Relaxed structures: amorphous In55Zn28W10Ga7 oxide

A learned potential made each cell by melting and quenching, and DFT then relaxed it at 0 K.

A cell of the glass, with its volume free (Ga3In21O59W4Zn11), relaxed in r2SCAN+rVV10:
98
Lattice="10.8076 0 0 0 10.8076 0 0 0 10.8076" pbc="T T T"
O 8.243 1.306 0.122
Ga 4.177 2.692 0.431
O 9.88 6.318 0.443
O 6.039 9.191 0.532
In 1.447 10.411 0.62
Zn 8.627 2.972 1.024
W 2.541 5.787 1.063
O 3.207 4.144 1.178
In 8.571 10.387 1.289
O 3.695 7.172 1.378
O 8.838 8.285 1.391
O 3.477 9.945 1.404
O 1.484 1.516 1.488
O 6.658 5.967 1.461
In 5.276 0.148 1.598
Zn 6.863 7.858 1.71
O 10.228 3.115 2.008
O 0.87 8.931 2.03
O 4.713 2.094 2.123
Zn 10.454 7.246 2.249
O 1.282 6.03 2.255
O 7.459 3.128 2.649
Zn 2.75 8.621 2.577
O 9.879 0.41 2.677
O 6.98 10.731 2.832
In 7.881 5.175 2.921
W 0.6 2.139 2.994
O 9.615 5.987 3.434
O 1.6 3.426 3.637
O 6.397 8.014 3.637
Zn 0.332 9.957 3.647
In 5.336 3.299 3.719
In 8.305 1.439 3.857
O 3.967 4.981 3.935
O 1.504 0.67 4.043
O 3.26 7.924 4.16
In 4.972 6.696 4.437
Ga 6.749 9.604 4.444
O 10.131 2.162 4.564
O 6.556 5.096 4.606
O 0.142 8.646 5.009
O 6.892 2.29 5.133
O 4.081 2.528 5.203
Zn 10.219 5.576 5.17
O 8.148 10.49 5.256
In 2.634 4.162 5.37
O 5.314 10.235 5.495
In 2.826 0.925 5.711
In 1.925 7.76 5.691
O 1.195 5.686 5.895
O 8.823 6.788 5.943
Zn 9.679 9.627 6.055
In 7.328 4.081 6.267
O 9.437 4.208 6.424
O 4.266 7.315 6.376
In 6.175 1.029 6.643
In 10.521 2.311 6.627
O 1.741 2.545 6.567
O 2.711 9.784 6.561
O 6.665 8.188 6.805
Ga 4.537 9.115 6.815
O 10.672 0.112 7.217
W 8.06 7.306 7.432
O 4.181 1.114 7.495
O 3.226 4.828 7.494
O 6.159 2.979 7.649
O 1.768 7.625 7.789
O 9.151 8.763 7.814
O 7.315 5.528 7.893
Zn 4.239 6.398 7.993
O 9.02 2.298 8.153
In 4.047 3.101 8.196
In 1.227 5.682 8.18
In 1.218 9.598 8.246
O 7.163 0.341 8.372
O 9.819 6.436 8.644
O 4.957 9.325 8.619
In 9.249 4.363 8.69
In 9.284 0.367 8.917
O 0.455 3.889 8.905
Zn 3.964 0.312 9.229
Zn 6.76 9.495 9.424
O 7.623 7.396 9.544
In 6.851 2.199 9.562
O 4.75 6.611 9.744
O 2.97 2.221 9.841
O 2.629 9.79 9.774
O 0.359 0.573 9.888
Zn 1.07 2.358 9.851
O 5.253 3.714 10.049
O 0.214 8.549 9.981
In 6.442 5.506 10.232
W 9.467 7.689 10.21
O 8.667 9.6 10.153
O 7.975 4.01 10.293
O 1.878 6.029 10.253
O 5.246 1.078 10.512
In 4.177 8.479 10.506

A cell of the glass, with its volume free (Ga2In22O59W4Zn11), relaxed in r2SCAN+rVV10:
98
Lattice="10.8428 0 0 0 10.8428 0 0 0 10.8428" pbc="T T T"
O 9.798 1.06 0.173
In 5.213 5.615 0.186
O 2.044 8.82 0.214
O 2.035 1.146 0.481
In 6.923 3.054 0.65
O 0.718 3.854 0.761
O 4.605 1.415 0.883
O 5.867 9.767 0.962
O 1.701 6.232 1.125
O 7.17 6.344 1.099
O 4.557 7.376 1.071
O 8.738 3.921 1.225
O 5.319 4.048 1.501
Zn 8.656 0.317 1.565
Zn 10.196 2.677 1.599
O 9.895 7.355 1.683
O 10.783 9.789 1.927
W 5.326 0.224 2.006
O 6.979 1.361 1.969
In 2.97 8.302 1.965
O 8.096 9.371 2.006
In 6.455 7.981 2.11
W 1.343 4.84 2.316
In 8.737 5.65 2.391
In 2.459 1.383 2.468
O 3.691 10.321 2.479
O 9.401 1.618 2.971
O 1.204 3.029 2.987
W 9.674 8.818 2.977
Zn 4.638 3.896 3.225
O 2.899 5.057 3.239
O 10.805 5.406 3.249
O 1.388 0.204 3.739
O 8.336 7.411 3.678
O 5.785 0.29 3.903
O 3.675 2.364 3.887
O 2.527 7.868 3.856
O 5.424 8.022 3.9
In 7.621 1.315 4.182
O 9.077 10.161 4.242
O 8.204 4.768 4.354
O 10.72 8.155 4.368
O 5.325 5.279 4.491
In 10.629 1.104 4.584
O 6.309 2.939 4.781
In 3.802 6.67 4.92
In 1.706 9.429 4.966
Zn 2.275 3.468 5.116
In 4.58 1.304 5.516
W 6.779 4.613 5.476
Ga 6.304 8.168 5.495
In 9.262 6.945 5.586
O 8.901 1.506 5.817
O 0.66 2.586 5.804
O 2.712 5.253 6.049
O 7.185 6.544 6.039
O 3.252 10.586 6.011
O 7.049 9.6 6.311
Zn 9.009 10.225 6.342
O 0.339 10.584 6.328
O 10.32 5.415 6.444
In 9.778 3.356 6.632
O 4.796 7.707 6.589
O 3.18 2.466 6.651
O 2.007 8.176 6.659
O 7.78 3.927 6.933
Zn 1.771 1.102 6.964
O 5.977 1.424 7.068
O 5.449 4.694 7.104
O 9.656 8.358 7.104
In 1.226 6.194 7.228
Zn 3.706 9.194 7.284
In 3.481 4.18 7.9
Zn 5.762 6.574 7.968
In 0.623 9.199 7.978
In 6.377 10.537 8.086
In 6.286 3.079 8.347
O 1.5 4.458 8.427
O 8.46 10.617 8.399
O 9.851 2.685 8.651
O 1.66 0.133 8.795
Zn 8.625 8.557 8.783
O 4.498 10.121 8.865
O 1.365 7.345 8.985
O 7.089 7.498 9.054
O 4.188 6.113 9.239
O 4.321 2.821 9.275
Ga 8.905 1.278 9.388
In 10.824 4.166 9.726
In 3.481 0.983 9.756
O 7.161 1.755 9.806
O 10.273 9.125 9.817
O 6.696 4.532 9.878
O 9.826 5.936 9.872
Zn 3.099 7.547 9.905
Zn 7.951 6.052 10.068
In 0.221 7.372 10.793
In 0.669 10.551 10.817

A cell of the glass, with its volume free (Ga3In21O59W4Zn11), relaxed in r2SCAN+rVV10:
98
Lattice="10.8483 0 0 0 10.8483 0 0 0 10.8483" pbc="T T T"
In 5.963 0.213 0.455
O 6.266 4.081 0.451
In 9.883 2.827 0.562
Zn 1.129 8.666 0.661
Zn 0.909 5.646 0.843
In 4.499 5.076 0.989
O 10.529 7.228 0.958
Zn 2.387 2.728 1.123
In 8.771 5.91 1.083
O 8.136 1.769 1.383
Zn 7.5 8.678 1.409
In 4.297 8.519 1.491
O 2.509 4.718 1.638
O 2.52 7.418 1.587
O 5.053 1.599 1.727
O 5.43 6.801 1.705
O 10.353 4.558 1.844
O 6.067 9.702 2.087
In 6.516 3.015 2.285
O 0.659 9.539 2.334
O 8.756 10.04 2.444
O 10.393 1.815 2.483
O 2.424 1.767 2.734
O 7.862 4.594 2.705
O 8.19 7.307 2.656
In 10.078 8.211 2.906
Ga 3.969 0.844 3.003
W 8.856 0.881 2.993
O 3.684 9.862 2.993
O 5.029 4.372 3.051
In 2.239 6.247 3.288
In 6.414 6.042 3.417
Zn 1.92 9.651 3.731
O 7.343 1.579 3.81
In 9.585 4.82 3.906
O 0.163 6.402 3.939
Zn 5.693 9.702 4.059
In 0.928 1.822 4.218
O 5.569 7.673 4.494
O 9.732 0.734 4.613
O 4.773 0.671 4.691
O 2.225 7.963 4.741
Zn 4.162 3.798 4.768
O 1.565 0.063 5.141
O 10.629 3.461 5.148
O 3.018 5.434 5.061
O 7.975 5.964 5.08
O 9.649 8.612 5.067
Zn 7.662 7.88 5.191
O 2.6 2.669 5.446
O 7.148 9.737 5.359
O 5.932 3.541 5.523
In 0.439 7.61 5.775
In 4.002 7.576 5.832
In 6.278 1.551 5.862
In 1.514 4.315 6.213
In 8.988 10.315 6.166
In 3.2 0.57 6.279
Zn 7.06 4.831 6.379
O 3.963 9.469 6.766
O 5.504 6.08 6.94
O 7.978 1.21 6.974
O 0.507 6.019 7.065
O 10.591 0.459 7.425
O 4.702 1.45 7.389
In 9.632 2.413 7.395
O 8.379 4.138 7.647
O 0.473 8.68 7.611
O 3.298 7.049 7.809
O 0.491 3.443 7.929
O 2.983 4.395 7.888
O 8.549 9.623 8.157
W 4.412 5.469 8.266
O 8.572 6.98 8.284
O 2.322 0.199 8.431
O 5.551 3.981 8.535
In 9.939 5.336 8.514
O 5.989 8.264 8.569
W 0.71 10.227 8.583
Zn 1.529 7.029 8.706
In 3.865 9.13 8.787
Ga 4.668 2.289 8.99
Zn 8.029 0.483 9.119
W 7.652 8.297 9.138
Ga 1.707 3.643 9.369
O 9.005 2.088 9.499
In 7.359 3.497 9.613
O 6.235 1.552 9.709
O 1.009 5.434 9.729
O 1.901 8.695 9.689
O 4.422 6.085 9.937
O 3.385 2.996 10.111
O 10.779 10.378 10.135
O 9.017 4.645 10.304
O 7.537 9.87 10.421
O 4.426 9.767 10.638
O 0.925 2.665 10.724
O 7.705 7.377 10.751

A cell of the glass, with its volume free (Ga3In23O62W4Zn11), relaxed in r2SCAN+rVV10:
103
Lattice="11.0362 0 0 0 11.0362 0 0 0 11.0362" pbc="T T T"
O 8.591 7.821 0.038
O 5.631 0.925 0.142
Zn 10.313 1.702 0.056
O 2.823 7.011 0.108
O 0.143 9.66 0.178
W 6.636 10.54 0.249
O 10.105 3.637 0.386
O 5.567 9.146 0.51
O 7.647 5.384 0.918
O 2.722 10.448 1.046
O 5.042 4.511 1.119
In 3.609 8.635 1.08
O 0.766 1.47 1.214
Ga 1.273 6.292 1.321
O 1.901 4.591 1.411
Zn 9.258 6.573 1.425
O 7.99 10.6 1.462
O 3.747 2.33 1.738
O 7.31 2.97 1.873
In 0.238 3.473 2.199
In 0.308 9.325 2.196
W 6.436 4.694 2.263
O 1.717 7.75 2.423
In 2.468 0.943 2.498
O 10.722 5.575 2.479
Zn 8.156 1.379 2.691
In 3.367 4.09 2.784
O 5.984 6.356 2.82
O 5.752 10.939 2.762
O 9.761 8.017 2.868
Zn 8.341 9.31 2.915
O 4.209 8.617 3.026
O 9.858 2.461 3.374
O 1.111 10.67 3.568
O 1.719 2.816 3.744
O 5.374 3.777 3.664
O 7.979 5.029 3.696
O 9.082 10.847 3.787
O 6.789 8.788 4.008
Zn 10.728 0.825 4.081
W 5.246 9.836 4.062
O 3.747 0.483 4.151
O 3.273 5.553 4.253
In 10.413 6.366 4.361
In 2.776 7.567 4.359
O 7.408 1.849 4.561
In 5.311 1.866 4.579
In 7.101 6.756 4.577
In 8.698 3.488 4.908
Zn 2.42 10.674 5.294
O 1.066 6.912 5.404
O 3.882 9.096 5.356
O 5.834 10.881 5.523
In 8.322 0.269 5.678
O 10.483 4.461 5.688
O 8.874 6.88 5.703
In 1.009 2.943 5.753
O 5.502 6.558 5.791
O 10.389 1.159 6.024
In 4.202 4.846 5.992
O 4.866 2.937 6.313
O 1.435 9.455 6.382
O 2.031 1.302 6.62
O 7.782 9.542 6.63
O 7.644 3.989 6.684
O 2.272 4.285 6.868
Zn 9.059 8.296 7.199
In 0.987 5.995 7.281
O 7.781 1.137 7.526
In 8.756 5.485 7.503
Ga 5.721 7.138 7.529
In 0.54 10.97 7.479
Zn 2.903 8.918 7.599
In 6.12 10.287 7.659
In 6.336 2.662 7.791
O 4.623 5.656 7.997
O 4.837 8.676 8.003
Zn 3.327 0.969 8.051
O 10.284 6.936 8.118
O 7.414 7.03 8.207
O 5.16 0.928 8.27
O 10.022 9.671 8.378
O 2.468 7.073 8.465
O 0.432 4.456 8.7
Zn 1.996 3.399 8.774
O 2.29 10.402 8.77
In 8.969 0.35 8.989
O 10.984 1.087 9.275
O 8.698 4.921 9.523
W 3.721 6.209 9.613
O 7.257 10.155 9.612
O 2.785 1.958 9.738
O 6.103 3.378 9.732
O 3.247 4.548 9.985
In 10.282 8.245 9.953
Ga 10.465 4.912 10.129
O 5.315 6.72 10.232
Zn 7.315 6.664 10.22
In 1.578 0.214 10.53
O 8.448 1.417 10.686
In 4.438 2.732 10.861
In 7.876 3.441 10.865
O 0.007 6.481 10.979

A cell of the glass, with its volume free (Ga3In21O59W4Zn11), relaxed in r2SCAN+rVV10:
98
Lattice="10.864 0 0 0 10.864 0 0 0 10.864" pbc="T T T"
In 1.053 9.15 0.109
O 4.294 2.128 0.316
W 8.804 7.441 0.298
O 7.305 6.211 0.511
O 1.879 7.199 0.455
O 4.853 8.005 0.714
O 10.038 6.31 0.914
In 6.265 1.338 1.098
O 2.526 10.342 1.058
O 1.234 1.995 1.553
In 4.193 3.811 1.628
O 2.259 4.76 1.727
O 8.114 8.402 1.666
Zn 5.972 6.858 1.752
Zn 3.906 9.252 1.86
O 0.236 9.426 2.086
Zn 9.253 5.114 2.331
Zn 1.939 6.748 2.337
O 5.217 10.636 2.282
O 7.823 0.59 2.368
O 7.934 3.812 2.649
O 5.499 2.557 2.743
Ga 1.314 3.416 2.718
O 5.096 5.344 2.695
In 1.058 0.309 2.783
In 6.956 9.694 3.12
O 3.246 7.999 3.324
In 8.748 2.091 3.359
O 10.683 4.2 3.353
In 10.074 8.34 3.447
O 6.2 7.72 3.512
Zn 6.382 4.172 3.725
O 9.046 6.45 3.728
In 4.378 1.038 3.781
O 2.74 2.866 3.8
O 0.869 7 3.884
O 10.613 1.468 3.962
O 2.642 10.798 4.046
In 4.507 6.622 4.269
O 8.441 9.1 4.506
In 2.113 8.925 4.904
O 5.644 10.212 4.877
In 10.636 5.631 4.988
In 7.557 7.095 5.089
O 0.121 9.358 5.133
O 6.303 5.398 5.343
O 4.88 2.328 5.387
O 8.294 2.252 5.473
Ga 3.321 3.397 5.472
O 3.539 5.21 5.546
In 10.39 2.148 5.928
O 4.806 7.709 6.148
O 0.164 4.092 6.298
O 9.321 6.746 6.407
O 2 7.345 6.369
In 9.419 9.128 6.516
W 5.259 9.539 6.51
O 3.45 9.964 6.504
In 6.529 2.219 6.606
O 7.172 8.663 6.667
O 0.778 0.737 6.845
O 2.734 2.876 7.147
In 4.9 5.626 7.075
Zn 2.673 0.797 7.239
O 5.833 0.292 7.277
Zn 1.049 3.712 8.009
O 5.625 3.753 7.972
O 0.022 8.316 7.99
Zn 9.486 5.931 8.148
W 1.512 7.357 8.061
O 9.197 10.474 8.113
O 7.659 1.831 8.325
Ga 10.75 0.54 8.443
O 10.28 2.448 8.438
Zn 6.98 8.038 8.458
O 5.248 9.037 8.534
O 3.12 6.141 8.605
O 0.589 5.787 8.691
O 5.885 6.443 8.709
O 3.615 0.943 8.951
In 4.005 3.048 9.095
O 2.389 8.595 9.099
Zn 5.303 0.037 9.242
O 8.679 4.492 9.196
O 8.468 7.25 9.311
W 8.64 2.628 9.529
O 1.981 3.37 9.747
In 4.256 7.584 9.724
O 0.874 0.098 9.866
In 6.518 4.889 9.931
Zn 8.533 10.422 10.022
In 2.15 5.305 10.485
O 6.721 10.81 10.458
O 4.437 4.776 10.566
O 9.772 8.956 10.619
O 9.272 1.389 10.656
O 7.166 3.034 10.722
In 2.361 1.254 10.78

A cell of the glass, with its volume free (Ga2In22O59W4Zn11), relaxed in r2SCAN+rVV10:
98
Lattice="10.8359 0 0 0 10.8359 0 0 0 10.8359" pbc="T T T"
In 6.578 0.959 0.033
O 7.156 5.145 0.034
In 9.606 9.169 0.137
O 5.586 7.799 0.241
O 0.888 2.272 0.429
O 3.8 4.953 0.536
W 1.834 0.725 0.916
O 9.353 7.11 0.911
O 3.41 1.615 1.038
In 5.537 4.093 0.96
In 9.902 2.8 1.339
In 3.122 6.679 1.435
O 5.497 10.742 1.363
O 8.08 9.677 1.7
O 0.974 6.338 1.799
In 8.1 5.755 1.881
O 0.01 9.027 1.869
O 6.179 2.38 1.974
In 5.716 8.839 1.989
O 3.617 8.565 2.173
O 9.793 0.99 2.466
Ga 4.733 1.259 2.478
O 8.686 3.894 2.509
O 1.674 0.167 2.571
O 6.286 5.216 2.777
W 0.037 7.491 2.773
O 0.536 3.321 3.056
W 8.783 10.544 3.134
O 3.541 6.048 3.38
Zn 7.115 3.315 3.488
O 9.338 6.726 3.497
O 4.026 2.5 3.74
O 6.459 8.248 3.835
In 2.784 9.462 3.849
O 4.483 10.784 3.82
Zn 3.783 4.282 3.869
O 7.388 0.33 4.021
Zn 5.498 6.394 4.129
O 1.212 7.91 4.072
O 9.582 9.33 4.197
W 0.454 3.45 4.808
Zn 5.966 9.907 4.891
O 1.241 5.157 5.085
In 8.241 7.808 5.057
O 10.246 1.778 5.207
O 6.959 2.959 5.303
Zn 2.719 6.45 5.259
O 3.823 8.148 5.386
In 3.869 1.369 5.482
O 4.562 5.189 5.532
O 1.85 2.608 5.646
O 2.279 10.698 5.569
O 9.841 4.212 5.742
O 6.843 6.45 5.898
O 5.053 10.588 6.443
In 8.628 2.46 6.48
O 9.702 7.093 6.48
O 7.787 9.288 6.501
In 0.768 0.927 6.651
In 5.823 4.015 6.727
Zn 0.169 5.68 6.68
Zn 3.403 9.528 6.754
In 4.96 6.996 6.918
O 4.524 2.471 7.091
Zn 8.22 5.869 7.187
O 2.879 6.436 7.403
O 7.793 4.079 7.692
O 10.691 10.255 7.773
In 9.297 8.666 7.893
In 6.559 10.308 7.908
O 7.704 1.256 7.95
O 10.324 2.207 7.998
O 5.448 5.488 8.411
O 5.555 8.373 8.366
O 2.562 9.128 8.38
O 2.039 1.035 8.466
O 0.547 5.41 8.558
Zn 1.645 7.362 8.631
O 8.315 6.887 8.869
In 3.984 1.855 8.985
Zn 9.342 0.775 9.07
Ga 1.258 10.257 9.103
In 0.721 3.293 9.238
O 2.735 3.508 9.221
In 3.53 5.364 9.264
O 5.149 0.093 9.448
O 10.801 8.097 9.448
O 8.299 9.861 9.486
In 7.804 3.51 9.647
Zn 6.53 6.808 9.674
In 4.173 8.97 9.913
O 5.756 2.773 10.034
In 9.974 6.156 9.96
O 2.889 7.195 10.215
O 9.845 4.106 10.412
O 0.139 10.801 10.552
O 8.482 1.79 10.723
O 2.556 10.192 10.771
